Relaxed point defects in La2CuLiO2Se2 (P-4m2)

Each is one defect in a periodic cell, named by the atoms that it adds and removes. Nearby atoms may have rearranged, and its site needn't be the most stable one. Unless it was free, the lattice is the bulk crystal's, which may come from another functional.

La in place of one O atom (Cu8La17Li8O15Se16, charge -1), loosely relaxed in r2SCAN:
64
Lattice="-8.1514 -8.1514 0 8.1514 -8.1514 0 0 -8.1514 8.8744" pbc="T T T"
O -4.061 -12.22 0.011
O -6.054 -10.191 0.048
O -2.012 -10.189 0.001
O -4.055 -8.151 0.032
O -6.054 -6.112 0.047
O -2.012 -6.114 0
O -4.06 -4.083 0.01
O 0.017 -12.259 0.058
O 0.017 -4.044 0.058
La 6.819 -8.152 0.731
La -4.031 -10.2 1.237
La 0.015 -10.192 1.213
La 4.115 -10.189 1.177
La -4.031 -6.102 1.236
La 0.014 -6.111 1.214
La 4.115 -6.115 1.179
La 0.23 -14.155 1.557
La 0.229 -2.148 1.557
Se 2.062 -8.151 2.925
Se 2.069 -16.302 2.97
Se -6.062 -12.291 2.954
Se -2.034 -12.279 2.968
Se 2.089 -12.163 2.953
Se 6.117 -12.176 2.968
Se -2.009 -8.151 2.97
Se -2.148 -16.303 3.457
Li -4.098 -8.151 4.346
Cu 2.019 -14.244 4.375
Li -4.066 -12.291 4.42
Li -8.125 -12.237 4.43
Li 0.026 -12.217 4.43
Li 4.085 -12.163 4.419
Cu -6.133 -10.209 4.375
Cu -2.019 -10.239 4.385
Cu 2.034 -10.158 4.435
Li 0.063 -8.151 4.386
Cu -2.018 -6.063 4.386
Cu 2.034 -6.144 4.435
Li 0.053 -16.303 4.529
Cu -2.039 -18.43 4.645
Cu -2.039 -14.176 4.646
Li 3.904 -8.151 4.614
Se 4.011 -14.227 5.787
Se -4.14 -10.226 5.787
Se 0.019 -10.175 5.866
Se 0.019 -6.128 5.867
Se 0.071 -18.39 5.954
Se -4.145 -14.217 5.992
Se 0.071 -14.215 5.953
Se 4.006 -10.237 5.992
La 5.873 -16.302 6.989
La -2.002 -20.423 7.646
La -2.001 -12.183 7.644
La 2.039 -20.413 7.685
La -2.052 -16.303 7.663
La 2.028 -16.303 7.658
La 2.04 -12.192 7.686
La -6.196 -16.303 7.796
O 5.93 -14.328 8.53
O -2.222 -10.126 8.528
O 4.058 -16.302 8.781
O 2.043 -18.346 8.87
O -0.001 -16.303 8.87
O 2.042 -14.259 8.871

La in place of one O atom (Cu8La17Li8O15Se16, charge -3), loosely relaxed in r2SCAN:
64
Lattice="-8.1514 -8.1514 0 8.1514 -8.1514 0 0 -8.1514 8.8744" pbc="T T T"
O -4.045 -12.232 0.021
O 4.106 -8.147 0.022
O 2.034 -6.114 0.032
O -0.134 -16.308 0.249
O -2.032 -14.265 0.165
O -0.136 -12.222 0.249
La -4.301 -6.114 1.068
La -4.038 -10.151 1.199
La 0.028 -10.2 1.212
La 4.113 -10.23 1.2
La -0.049 -6.114 1.197
La 0.028 -2.028 1.212
La 4.105 -6.114 1.295
La -0.405 -14.265 2.096
Se 6.073 -12.277 2.881
Se -6.078 -12.153 2.927
Se 2.073 -8.226 2.928
Se -2.078 -8.103 2.882
Se -2.028 -16.742 2.995
Se 2.012 -16.298 2.989
Se 2.013 -12.234 2.991
Se -2.029 -11.789 2.994
Cu -2.463 -14.264 4.089
Cu 6.004 -14.265 4.32
Li 0.007 -8.203 4.331
Cu 2.048 -6.113 4.285
Li 0.007 -4.025 4.33
Li 4.075 -16.249 4.398
Li 4.075 -12.283 4.398
Li -4.037 -12.164 4.389
Li 4.115 -8.215 4.389
Cu 2.063 -18.294 4.474
Li -0.013 -16.454 4.491
Cu 2.062 -14.267 4.512
Li -0.013 -12.078 4.491
Cu 2.063 -10.238 4.474
Cu 6.167 -10.426 4.553
Cu -1.985 -9.954 4.553
Se -0.063 -6.114 5.569
Se -4.109 -14.265 5.844
Se -0.042 -14.266 5.78
Se 4.091 -14.266 5.93
Se 4.117 -10.283 5.921
Se -4.035 -10.097 5.921
Se 0.034 -18.408 5.979
Se 0.033 -10.124 5.979
La 2.289 -20.274 7.371
La -5.861 -16.414 7.368
La -1.991 -16.297 7.614
La -1.99 -12.233 7.617
La -1.979 -20.405 7.71
La 2.089 -16.286 7.677
La 6.173 -16.277 7.712
La 2.089 -12.244 7.677
La 0.787 -22.415 8.36
O -6.06 -18.349 8.827
O -2.014 -18.317 8.809
O 2.091 -18.334 8.826
O -3.983 -16.321 8.811
O 0.026 -16.281 8.837
O -2.012 -14.266 8.78
O -3.984 -12.211 8.811
O 0.026 -12.25 8.837
O -2.014 -10.213 8.81

La in place of one O atom (Cu8La17Li8O15Se16, charge +2, atomic moments summing to 0.7 μB), loosely relaxed in r2SCAN:
64
Lattice="-8.1514 -8.1514 0 8.1514 -8.1514 0 0 -8.1514 8.8744" pbc="T T T"
O -4.066 -12.236 0.035
O -2.032 -10.186 0.031
O 6.123 -10.191 0.032
O 4.089 -8.142 0.033
O 4.07 -12.245 0.053
O -6.071 -10.248 0.051
O 2.082 -10.131 0.052
O -4.082 -8.134 0.051
O 0.011 -8.142 0.072
O -2.025 -6.113 0.087
O 2.049 -6.115 0.091
O 0.009 -4.087 0.073
La 0.024 -10.226 1.221
La 4.133 -6.114 1.247
La 0.026 -2.005 1.224
La -4.053 -10.2 1.329
La 4.099 -10.177 1.327
La -4.037 -6.114 1.295
La 0.01 -6.114 1.373
La -0.08 -14.268 1.65
Se -6.008 -12.134 2.928
Se 6.024 -12.115 2.908
Se -2.127 -8.264 2.907
Se 2.143 -8.246 2.925
Se -2.008 -16.281 3.01
Se 2.005 -16.271 2.976
Se -2.009 -12.252 3.009
Se 2.004 -12.261 2.976
Cu 5.783 -14.264 4.191
Li 0.018 -20.128 4.26
Cu -5.861 -14.267 4.272
Li 0.019 -8.409 4.259
Li 4.038 -16.302 4.44
Li 4.036 -12.228 4.44
Cu -2.014 -18.321 4.463
Cu 2.05 -18.305 4.455
Li -4.042 -16.301 4.465
Li 0.018 -16.321 4.517
Cu -2.05 -14.266 4.525
Cu 2.027 -14.266 4.506
Li -4.041 -12.23 4.466
Li 0.017 -12.214 4.516
Cu -2.013 -10.211 4.458
Cu 2.049 -10.228 4.453
Se -0.058 -6.117 4.854
Se 0.017 -18.337 5.945
Se 4.06 -14.265 5.922
Se -4.043 -10.172 5.89
Se 0.016 -10.197 5.945
Se 4.106 -10.206 5.891
Se -4.103 -14.266 5.962
Se -0.009 -14.267 5.951
La 0.171 -22.413 7.569
La -2.175 -20.244 7.645
La 2.257 -20.097 7.587
La -5.894 -16.589 7.582
La 5.98 -16.437 7.643
La -1.991 -16.269 7.727
La 2.023 -16.247 7.712
La -1.994 -12.258 7.727
La 2.019 -12.285 7.712
O -1.94 -22.416 8.838
O 0.092 -20.422 8.825
O -8.057 -16.256 8.827

La in place of one O atom (Cu8La17Li8O15Se16, charge +4, atomic moments summing to 0.5 μB), loosely relaxed in r2SCAN:
64
Lattice="-8.1514 -8.1514 0 8.1514 -8.1514 0 0 -8.1514 8.8744" pbc="T T T"
O -1.789 -14.266 0.018
O -4.028 -12.268 0.015
O -2.016 -10.218 0.014
O 6.136 -10.162 0.013
O 0.021 -8.139 0.023
O 4.124 -8.111 0.015
O -2.032 -6.114 0.038
O 0.021 -4.089 0.023
O 2.062 -6.114 0.065
La 0.047 -10.179 1.21
La -4.002 -6.114 1.239
La 0.047 -2.049 1.21
La -4.039 -10.218 1.305
La 4.113 -10.162 1.305
La 0.011 -6.114 1.311
La 4.102 -6.114 1.255
La -0.213 -14.266 2.013
Se -6.076 -12.186 2.944
Se 6.057 -12.16 2.878
Se -2.094 -8.219 2.878
Se 2.075 -8.193 2.943
Se 1.987 -16.265 2.954
Se 1.987 -12.267 2.954
Se -2.068 -16.308 3.068
Se -2.068 -12.224 3.067
Cu 5.842 -14.265 4.157
Li -0.005 -20.228 4.307
Li -0.005 -8.303 4.307
Cu -1.993 -18.379 4.44
Cu 2.03 -18.304 4.41
Li 4.042 -16.262 4.387
Li 4.042 -12.269 4.387
Cu -1.992 -10.153 4.438
Cu 2.03 -10.227 4.408
Cu 2.068 -6.114 4.359
Li 0.015 -16.366 4.537
Cu 2.033 -14.267 4.515
Li -4.117 -12.236 4.465
Li 0.015 -12.166 4.538
Li 4.033 -8.144 4.465
Cu -2.147 -14.266 4.573
Se -0.204 -6.114 5.326
Se 4.121 -10.265 5.839
Se -4.03 -10.115 5.838
Se 0.016 -18.352 5.925
Se -0.041 -14.267 5.895
Se 4.07 -14.265 5.897
Se 0.016 -10.181 5.925
Se -4.219 -14.266 6
La 2.317 -19.954 7.462
La -5.834 -16.729 7.462
La -2.14 -20.283 7.625
La 6.012 -16.4 7.625
La -1.977 -16.292 7.69
La 2.044 -16.208 7.658
La 2.044 -12.323 7.657
La -1.976 -12.239 7.689
La 0.456 -22.417 7.966
O 0.155 -20.407 8.81
O -7.995 -16.275 8.812
O 4.053 -20.368 8.868
O 2.111 -18.252 8.87
O -4.099 -16.314 8.868
O 2.11 -10.279 8.869

La in place of one O atom (Cu8La17Li8O15Se16, charge -2, atomic moments summing to 0.5 μB), loosely relaxed in r2SCAN:
64
Lattice="-8.1514 -8.1514 0 8.1514 -8.1514 0 0 -8.1514 8.8744" pbc="T T T"
O -4.043 -12.243 0.019
O -2.007 -10.192 0.005
O -6.026 -6.09 0.049
O -2.007 -6.112 0.005
O -4.043 -4.06 0.019
O 0.025 -12.253 0.063
O -6.026 -10.213 0.05
O -4.049 -8.151 0.056
O 0.025 -4.05 0.064
La 7.003 -8.151 0.655
La -4.022 -10.205 1.231
La 0.023 -10.196 1.209
La 4.142 -10.144 1.156
La 4.142 -6.159 1.156
La -4.022 -6.098 1.231
La 0.023 -6.107 1.21
La 0.298 -14.181 1.614
La 0.298 -2.123 1.614
Se 2.035 -8.151 2.931
Se 2.093 -16.303 3.013
Se -6.039 -12.328 2.951
Se -2.02 -12.289 2.957
Se 6.131 -12.164 2.957
Se 2.113 -12.125 2.95
Se -2.016 -8.15 2.997
Se -2.273 -16.303 3.382
Cu 2.01 -14.225 4.382
Cu 6.128 -14.194 4.387
Li -4.053 -12.328 4.414
Li -8.116 -12.234 4.42
Li 0.035 -12.22 4.419
Li 4.098 -12.126 4.414
Cu -2.024 -10.259 4.387
Cu -6.142 -10.228 4.383
Li -4.093 -8.151 4.392
Li 0.06 -8.151 4.408
Li -0.039 -16.303 4.46
Cu 2.034 -10.151 4.468
Cu 2.033 -6.152 4.467
Cu -2.066 -18.402 4.619
Cu -2.065 -14.204 4.62
Li 3.854 -8.152 4.659
Se 4.002 -14.167 5.783
Se -4.149 -10.287 5.783
Se 0.044 -18.377 5.932
Se 0.044 -14.228 5.932
Se 0.007 -10.19 5.869
Se 0.007 -6.113 5.869
Se -4.133 -14.216 6.015
Se 4.018 -10.239 6.016
La 5.804 -16.303 6.966
La 1.995 -16.302 7.626
La -1.987 -20.439 7.657
La 2.051 -20.409 7.696
La -2.082 -16.303 7.668
La -1.987 -12.167 7.658
La 2.051 -12.196 7.696
La -6.31 -16.303 7.827
O 5.945 -14.353 8.522
O -2.206 -10.101 8.522
O 4.008 -16.303 8.737
O 2.04 -18.338 8.857
O -0.009 -16.303 8.865
O 2.039 -14.267 8.858

La in place of one Se atom (Cu8La17Li8O16Se15, charge +1, atomic moments summing to 1.2 μB), loosely relaxed in r2SCAN:
64
Lattice="-8.1514 -8.1514 0 8.1514 -8.1514 0 0 -8.1514 8.8744" pbc="T T T"
O -0.001 -16.308 0.016
O -2.03 -14.266 0.031
O 2.035 -14.266 0.011
O -4.048 -12.219 0.023
O -0.001 -12.225 0.012
O 4.027 -12.197 0.044
O -6.113 -10.178 0.023
O -2.065 -10.22 0.029
O 2.041 -10.198 0.023
O 6.089 -10.157 0.027
O -4.125 -8.183 0.043
O 4.103 -8.158 0.021
La -0.004 -10.167 1.18
La -4.066 -6.114 1.206
La 4.044 -6.112 1.182
La -0.006 -2.07 1.188
La 0.006 -14.262 1.31
La -4.095 -10.209 1.319
La 4.06 -10.171 1.317
La -0.01 -6.107 1.326
Se -2.062 -16.326 2.902
Se 2.068 -16.306 2.928
Se -6.137 -12.259 2.931
Se 6.151 -12.252 2.918
Se -2.062 -12.201 2.903
Se 2.069 -12.223 2.93
Se -1.996 -8.128 2.918
Se 2.013 -8.12 2.931
Li 0.007 -16.248 4.324
Li 0.007 -12.281 4.324
Li 0.006 -20.364 4.443
Li -4.053 -16.256 4.395
Li 4.087 -16.248 4.397
Li -4.053 -12.273 4.396
Li 4.087 -12.282 4.399
Cu -6.144 -10.172 4.381
Cu -2.007 -10.196 4.382
Cu 2.008 -10.207 4.384
Cu 6.145 -10.183 4.379
Li 0.007 -8.166 4.446
Cu -2.003 -6.114 4.43
Cu -6.099 -14.264 4.46
Cu -1.756 -14.264 4.472
Cu 1.801 -14.265 4.557
Se -4.076 -10.187 5.811
Se 4.076 -10.19 5.811
Se -0.004 -18.286 5.869
Se -4.019 -14.265 5.88
Se 4.15 -14.266 5.891
Se -0.005 -10.246 5.871
Se 0.031 -6.113 5.906
La -0.142 -14.265 7.028
La -2.248 -16.489 7.634
La 2.22 -16.447 7.577
La 2.224 -12.083 7.58
La -2.249 -12.042 7.636
La -2.006 -20.417 7.669
La 2.001 -20.398 7.676
La -6.151 -16.282 7.672
La 6.145 -16.263 7.666
O 1.979 -14.266 8.648
O -0.02 -12.309 8.648
O -0.021 -16.218 8.655
O -2.022 -14.266 8.762

La in place of one Se atom (Cu8La17Li8O16Se15, charge +3), loosely relaxed in r2SCAN:
64
Lattice="-8.1514 -8.1514 0 8.1514 -8.1514 0 0 -8.1514 8.8744" pbc="T T T"
O -4.047 -12.193 0.019
O -0.001 -12.219 0.002
O 4.05 -12.198 0.025
O -6.089 -10.16 0.029
O -2.06 -10.206 0.025
O 2.063 -10.217 0.028
O 6.088 -10.175 0.025
O -4.102 -8.18 0.026
O 4.104 -8.189 0.019
O -6.105 -6.112 0.001
O -0.002 -0.008 0.002
La -0.002 -10.181 1.196
La -4.066 -6.114 1.182
La 4.058 -6.114 1.168
La -0.001 -2.045 1.192
La -0.008 -14.265 1.289
La -4.072 -10.188 1.348
La 4.077 -10.192 1.358
La -0.021 -6.115 1.531
Se -2.054 -16.29 2.932
Se 2.041 -16.281 2.936
Se -6.149 -12.26 2.919
Se 6.145 -12.258 2.925
Se -2.053 -12.24 2.934
Se 2.04 -12.248 2.937
Se -2.007 -8.12 2.927
Se 2.002 -8.119 2.919
Li -0.01 -16.263 4.347
Li -0.01 -12.267 4.349
Cu -1.99 -18.318 4.38
Cu 1.991 -18.321 4.371
Li 4.063 -16.251 4.385
Li -4.068 -16.242 4.378
Cu 6.073 -14.264 4.438
Li -4.067 -12.288 4.379
Li 4.063 -12.278 4.384
Cu -1.99 -10.211 4.383
Cu 1.992 -10.208 4.372
Li 0.003 -20.345 4.46
Cu -6.1 -14.265 4.457
Cu -1.777 -14.265 4.549
Cu 1.778 -14.264 4.495
Li 0.003 -8.184 4.461
Se -4.078 -10.198 5.773
Se 4.075 -10.181 5.773
Se 0 -18.292 5.879
Se -4.017 -14.266 5.872
Se 4.008 -14.264 5.874
Se 0.002 -10.237 5.88
Se -0.007 -6.113 5.881
La 0.023 -14.264 7.311
La -1.992 -20.413 7.645
La 2 -20.42 7.646
La -2.273 -16.518 7.594
La 2.279 -16.544 7.592
La -6.151 -16.26 7.649
La 6.159 -16.27 7.642
La -2.272 -12.013 7.588
La 2.279 -11.983 7.593
O 0.002 -16.203 8.619
O -1.961 -14.265 8.637
O 1.975 -14.265 8.601
O 0.001 -12.325 8.619
O 6.106 -14.266 8.873

La in place of one Se atom (Cu8La17Li8O16Se15, charge +5), relaxed in r2SCAN:
64
Lattice="-8.1514 -8.1514 0 8.1514 -8.1514 0 0 -8.1514 8.8744" pbc="T T T"
O -0.002 -16.317 0.021
O -2.044 -14.265 0.009
O 2.045 -14.264 0.013
O -4.043 -12.193 0.042
O -0.001 -12.215 0.022
O 4.041 -12.194 0.047
O -4.111 -8.182 0.048
O 4.107 -8.186 0.044
O -6.092 -10.164 0.061
O -2.058 -10.206 0.058
O 2.059 -10.213 0.06
O 6.091 -10.172 0.059
La 0 -10.164 1.186
La -4.052 -6.113 1.167
La 4.048 -6.113 1.153
La -0.001 -2.066 1.187
La -0.006 -14.267 1.269
La -4.075 -10.188 1.369
La 4.075 -10.19 1.373
La -0.028 -6.11 1.552
Se -6.159 -12.256 2.917
Se 6.151 -12.25 2.921
Se -1.999 -8.127 2.921
Se 1.99 -8.122 2.915
Se -2.046 -16.273 2.987
Se 2.033 -16.269 2.993
Se -2.045 -12.256 2.987
Se 2.032 -12.259 2.993
Li -0.006 -16.494 4.244
Cu -2.377 -14.264 4.241
Cu 2.376 -14.264 4.246
Li -0.006 -12.037 4.244
Li -4.136 -12.242 4.412
Li 4.13 -12.234 4.417
Cu -6.139 -10.198 4.403
Cu -2.016 -10.182 4.405
Cu 2.011 -10.18 4.401
Cu 6.134 -10.197 4.405
Li -4.021 -8.145 4.417
Li 4.014 -8.136 4.411
Cu -2.033 -6.113 4.425
Li 0.002 -20.335 4.474
Cu -6.119 -14.265 4.452
Li 0.002 -8.195 4.472
Se -4.075 -10.198 5.807
Se 4.072 -10.181 5.806
Se -0.003 -18.248 5.903
Se -4.066 -14.265 5.922
Se 4.078 -14.265 5.919
Se -0.002 -10.283 5.903
Se 0 -6.116 5.89
La 0.022 -14.266 7.247
La 2.297 -16.559 7.605
La -2.292 -16.539 7.615
La -2.289 -11.992 7.616
La 2.297 -11.969 7.608
La -1.986 -20.411 7.661
La 1.994 -20.416 7.661
La -6.158 -16.265 7.664
La 6.164 -16.271 7.661
O 1.938 -14.264 8.512
O 0.004 -16.147 8.564
O -1.933 -14.265 8.564
O 0.004 -12.383 8.575

La in place of one Se atom (Cu8La17Li8O16Se15, charge -1, atomic moments summing to 1.3 μB), loosely relaxed in r2SCAN:
64
Lattice="-8.1514 -8.1514 0 8.1514 -8.1514 0 0 -8.1514 8.8744" pbc="T T T"
O -0.003 -16.306 0.012
O -2.011 -14.264 0.04
O 1.999 -14.265 0.037
O -4.026 -12.211 0.023
O -0.004 -12.225 0.014
O 4.018 -12.218 0.018
O -4.133 -8.158 0.022
O 4.125 -8.165 0.024
La 0.001 -10.143 1.163
La -4.079 -6.111 1.201
La 0.001 -6.116 1.247
La 4.07 -6.112 1.206
La 0 -2.084 1.161
La -0.003 -14.267 1.319
La -4.079 -10.19 1.284
La 4.07 -10.188 1.285
Se -2.076 -16.353 2.883
Se 2.076 -16.334 2.892
Se -6.143 -12.241 2.916
Se -2.075 -12.175 2.881
Se 2.075 -12.193 2.89
Se 6.142 -12.243 2.909
Se -2.01 -8.136 2.911
Se 2.009 -8.138 2.916
Li 0 -20.367 4.43
Li -4.062 -16.237 4.4
Li 4.07 -16.235 4.401
Li -0.009 -16.128 4.36
Li -0.008 -12.405 4.356
Li -4.06 -12.292 4.399
Li 4.068 -12.296 4.399
Cu -6.143 -10.166 4.37
Cu -2.009 -10.203 4.375
Cu 2.009 -10.214 4.373
Cu 6.143 -10.177 4.372
Li 0 -8.168 4.431
Cu -1.973 -6.113 4.385
Cu 1.972 -6.113 4.389
Cu -1.873 -14.267 4.759
Cu 1.861 -14.271 4.754
Se -4.076 -10.187 5.809
Se 4.076 -10.191 5.808
Se 0 -18.28 5.853
Se -4.278 -14.264 5.917
Se 4.283 -14.264 5.918
Se 0 -10.258 5.857
Se -0.001 -6.116 5.9
La -0.001 -14.257 7.007
La -2.225 -16.41 7.584
La 2.23 -16.413 7.58
La -2.223 -12.119 7.585
La 2.23 -12.116 7.582
La -2.001 -20.407 7.667
La 1.996 -20.41 7.664
La -6.152 -16.271 7.664
La 6.15 -16.272 7.667
O 0 -16.246 8.688
O -0.001 -12.282 8.697
O -2.072 -14.265 8.767
O 2.082 -14.265 8.758
O 2.049 -18.353 8.867
O -6.101 -18.327 8.868
O -2.052 -18.346 8.866
O 6.097 -18.333 8.866

La in place of one Se atom (Cu8La17Li8O16Se15, charge -3, atomic moments summing to 1.2 μB), loosely relaxed in r2SCAN:
64
Lattice="-8.1514 -8.1514 0 8.1514 -8.1514 0 0 -8.1514 8.8744" pbc="T T T"
O -0.001 -16.283 0.014
O 2.008 -14.263 0.044
O 0.001 -12.24 0.003
O 4.036 -12.225 0.004
O -0.003 -4.063 0.008
O -2.016 -14.265 0.051
La -4.075 -10.191 1.229
La -0.004 -10.152 1.166
La 4.077 -10.183 1.226
La -4.051 -6.115 1.182
La 4.045 -6.121 1.187
La -0.002 -2.05 1.215
La -0.004 -14.257 1.333
La 0.004 -6.099 1.262
Se -2.074 -16.419 2.844
Se 2.07 -16.416 2.839
Se -6.114 -12.261 2.922
Se 6.109 -12.26 2.921
Se 2.078 -12.154 2.862
Se -2.077 -12.139 2.855
Se -2.034 -8.137 2.905
Se 2.023 -8.146 2.911
Li -4.016 -16.244 4.396
Li 0.001 -16.159 4.423
Li 4.01 -16.236 4.394
Li -4.035 -12.288 4.412
Li -0.018 -12.349 4.443
Li 4.04 -12.287 4.414
Cu -6.142 -10.199 4.386
Cu -2.012 -10.184 4.38
Cu 2.008 -10.194 4.382
Cu 6.141 -10.203 4.389
Li -0.003 -8.134 4.398
Cu -1.968 -6.134 4.385
Cu 1.982 -6.128 4.375
Li 0 -4.135 4.396
Cu -1.888 -14.156 4.83
Cu 1.882 -14.082 4.837
Se -4.073 -10.189 5.824
Se 4.072 -10.194 5.83
Se 0 -18.453 5.859
Se -4.291 -14.275 5.912
Se 4.291 -14.273 5.913
Se -0.002 -10.137 5.864
Se 0.002 -6.139 5.896
La -0.002 -14.351 6.871
La -2.15 -16.381 7.54
La 2.152 -16.386 7.534
La 2.013 -20.415 7.643
La -2.126 -12.15 7.59
La 2.128 -12.15 7.589
La -2.01 -20.42 7.651
La -6.153 -16.272 7.651
La 6.153 -16.268 7.652
O -2.049 -18.356 8.833
O 2.046 -18.362 8.841
O -6.107 -18.311 8.844
O -0.002 -16.28 8.797
O 4.108 -16.309 8.845
O -2.045 -14.261 8.81
O 2.052 -14.259 8.816
O -2.043 -10.163 8.84
O -4.04 -20.376 8.873
O -4.111 -16.302 8.854

La in place of one Se atom (Cu8La17Li8O16Se15, charge +2, atomic moments summing to 0.5 μB), loosely relaxed in r2SCAN:
64
Lattice="-8.1514 -8.1514 0 8.1514 -8.1514 0 0 -8.1514 8.8744" pbc="T T T"
O -0.001 -16.305 0.014
O -2.032 -14.266 0.02
O 2.032 -14.265 0.01
O -4.049 -12.21 0.022
O 0 -12.217 0.007
O 4.048 -12.205 0.021
O -6.115 -10.18 0.009
O -2.074 -10.209 0.02
O 2.07 -10.209 0.021
O 6.104 -10.183 0.007
O -4.121 -8.187 0.028
O 4.12 -8.182 0.023
La -0.001 -10.174 1.193
La -4.07 -6.108 1.181
La 4.062 -6.11 1.179
La -0.001 -2.056 1.173
La -0.001 -14.256 1.307
La -4.095 -10.207 1.323
La 4.085 -10.198 1.329
La -0.002 -6.109 1.451
Se -2.058 -16.296 2.927
Se 2.052 -16.262 2.945
Se -6.159 -12.25 2.912
Se 6.16 -12.252 2.911
Se -2.058 -12.222 2.933
Se 2.056 -12.239 2.942
Se -2 -8.111 2.912
Se 2 -8.111 2.912
Li -0.013 -16.228 4.33
Cu -1.995 -18.313 4.376
Cu 1.995 -18.3 4.363
Li -4.073 -16.239 4.383
Li 4.08 -16.232 4.39
Li -4.077 -12.283 4.383
Li -0.006 -12.296 4.387
Li 4.087 -12.286 4.388
Cu -1.997 -10.199 4.376
Cu 1.997 -10.206 4.368
Cu -2.025 -6.101 4.43
Cu 2.021 -6.109 4.449
Li 0.002 -20.336 4.458
Li 0.004 -8.16 4.451
Cu -1.785 -14.248 4.631
Cu 1.792 -14.238 4.602
Se -4.082 -10.185 5.78
Se 4.076 -10.185 5.78
Se 0.002 -18.254 5.88
Se -4.103 -14.264 5.882
Se 4.13 -14.262 5.899
Se 0.001 -10.217 5.87
Se 0.004 -6.095 5.9
La -0.027 -14.373 7.207
La -2.288 -16.509 7.604
La 2.288 -16.508 7.603
La 6.163 -16.268 7.649
La 2.259 -12.051 7.558
La -2.264 -12.038 7.566
La -2.004 -20.414 7.659
La 2.004 -20.415 7.658
La -6.157 -16.272 7.651
O 1.993 -14.279 8.618
O -0.007 -12.379 8.557
O -0.005 -16.245 8.675
O -2 -14.269 8.657

La in place of one Se atom (Cu8La17Li8O16Se15, charge +4, atomic moments summing to 0.4 μB), loosely relaxed in r2SCAN:
64
Lattice="-8.1514 -8.1514 0 8.1514 -8.1514 0 0 -8.1514 8.8744" pbc="T T T"
O -4.044 -12.191 0.032
O -0.002 -12.215 0.006
O 4.046 -12.195 0.034
O -6.089 -10.163 0.048
O -2.061 -10.205 0.04
O 2.063 -10.216 0.049
O 6.091 -10.174 0.041
O -4.105 -8.183 0.034
O 4.108 -8.188 0.033
O -6.103 -6.113 0
O -0.001 -0.013 0.006
La -0.002 -10.171 1.192
La -4.056 -6.114 1.172
La 4.054 -6.114 1.169
La -0.002 -2.055 1.193
La -0.006 -14.265 1.262
La -4.072 -10.187 1.362
La 4.081 -10.191 1.363
La -0.017 -6.114 1.555
Se -2.052 -16.28 2.949
Se -6.154 -12.254 2.923
Se 6.144 -12.251 2.929
Se -2.052 -12.249 2.949
Se -2.007 -8.127 2.93
Se 1.997 -8.125 2.924
Se 2.03 -16.277 2.958
Se 2.031 -12.251 2.959
Li -0.016 -16.283 4.328
Cu 2.192 -14.264 4.309
Li -0.016 -12.247 4.328
Cu -1.998 -18.321 4.392
Cu 1.994 -18.325 4.39
Cu -2.143 -14.264 4.359
Cu 6.096 -14.265 4.432
Li -4.103 -12.267 4.393
Li 4.097 -12.253 4.402
Cu -1.998 -10.208 4.394
Cu 1.994 -10.204 4.392
Li -4.054 -8.125 4.401
Li 4.048 -8.112 4.393
Li 0 -20.332 4.472
Cu -6.121 -14.265 4.457
Li 0 -8.198 4.473
Se -4.078 -10.197 5.784
Se 4.073 -10.182 5.784
Se -0.001 -18.249 5.886
Se -4.057 -14.265 5.896
Se 4.039 -14.265 5.904
Se -0.001 -10.281 5.887
Se -0.013 -6.113 5.886
La 0.023 -14.265 7.295
La 2.29 -16.553 7.605
La -2.28 -16.529 7.6
La -2.28 -12.001 7.6
La 2.288 -11.977 7.604
La -1.99 -20.409 7.651
La 1.997 -20.415 7.652
La -6.154 -16.266 7.652
La 6.162 -16.273 7.653
O 0.005 -16.182 8.604
O -1.95 -14.265 8.598
O 1.965 -14.265 8.573
O 0.004 -12.348 8.606
O 6.104 -14.265 8.873

La in place of one Se atom (Cu8La17Li8O16Se15, charge -2, atomic moments summing to 1.8 μB), loosely relaxed in r2SCAN:
64
Lattice="-8.1514 -8.1514 0 8.1514 -8.1514 0 0 -8.1514 8.8744" pbc="T T T"
O 0 -16.305 0.018
O 2.003 -14.268 0.043
O -4.013 -12.207 0.015
O 0 -12.222 0.016
O 4.009 -12.214 0.014
O -6.092 -10.16 0.004
O -2.011 -14.267 0.05
La 0 -10.117 1.138
La -4.063 -6.112 1.2
La 0.001 -6.094 1.245
La 4.058 -6.111 1.208
La -0.002 -2.076 1.191
La -0.002 -14.266 1.32
La -4.055 -10.169 1.255
La 4.053 -10.168 1.253
Se -2.076 -12.156 2.848
Se 2.072 -12.155 2.844
Se -2.071 -16.373 2.892
Se 2.071 -16.346 2.909
Se 6.116 -12.251 2.925
Se -6.123 -12.246 2.926
Se 2.011 -8.154 2.926
Se -2.016 -8.149 2.922
Li -0.002 -12.382 4.311
Li -4.052 -16.243 4.409
Li 4.064 -16.239 4.412
Li -4.04 -12.29 4.408
Li 4.033 -12.3 4.409
Cu -6.144 -10.193 4.384
Cu -2.014 -10.21 4.382
Cu 2.014 -10.214 4.384
Cu 6.144 -10.205 4.387
Li -0.003 -8.201 4.43
Cu -1.979 -6.127 4.39
Cu 1.983 -6.13 4.386
Li -0.002 -4.13 4.411
Li -0.024 -16.178 4.47
Cu -1.854 -14.217 4.732
Cu 1.826 -14.247 4.706
Se -4.072 -10.189 5.824
Se 4.073 -10.193 5.825
Se 0 -18.437 5.861
Se -4.279 -14.267 5.92
Se 4.285 -14.27 5.93
Se -0.001 -10.294 5.864
Se 0.001 -6.168 5.895
La 0.002 -14.198 6.897
La -2.166 -16.373 7.537
La 2.171 -16.373 7.534
La 1.992 -20.407 7.649
La -2.21 -12.126 7.61
La 2.214 -12.122 7.605
La -1.988 -20.408 7.655
La -6.143 -16.27 7.662
La 6.146 -16.269 7.667
O -0.001 -16.217 8.675
O -2.039 -18.334 8.84
O 2.037 -18.338 8.837
O -2.064 -14.242 8.822
O 2.073 -14.241 8.82
O 0 -12.24 8.808
O 6.093 -18.317 8.871
O -4.116 -16.298 8.871
O 4.111 -16.301 8.872
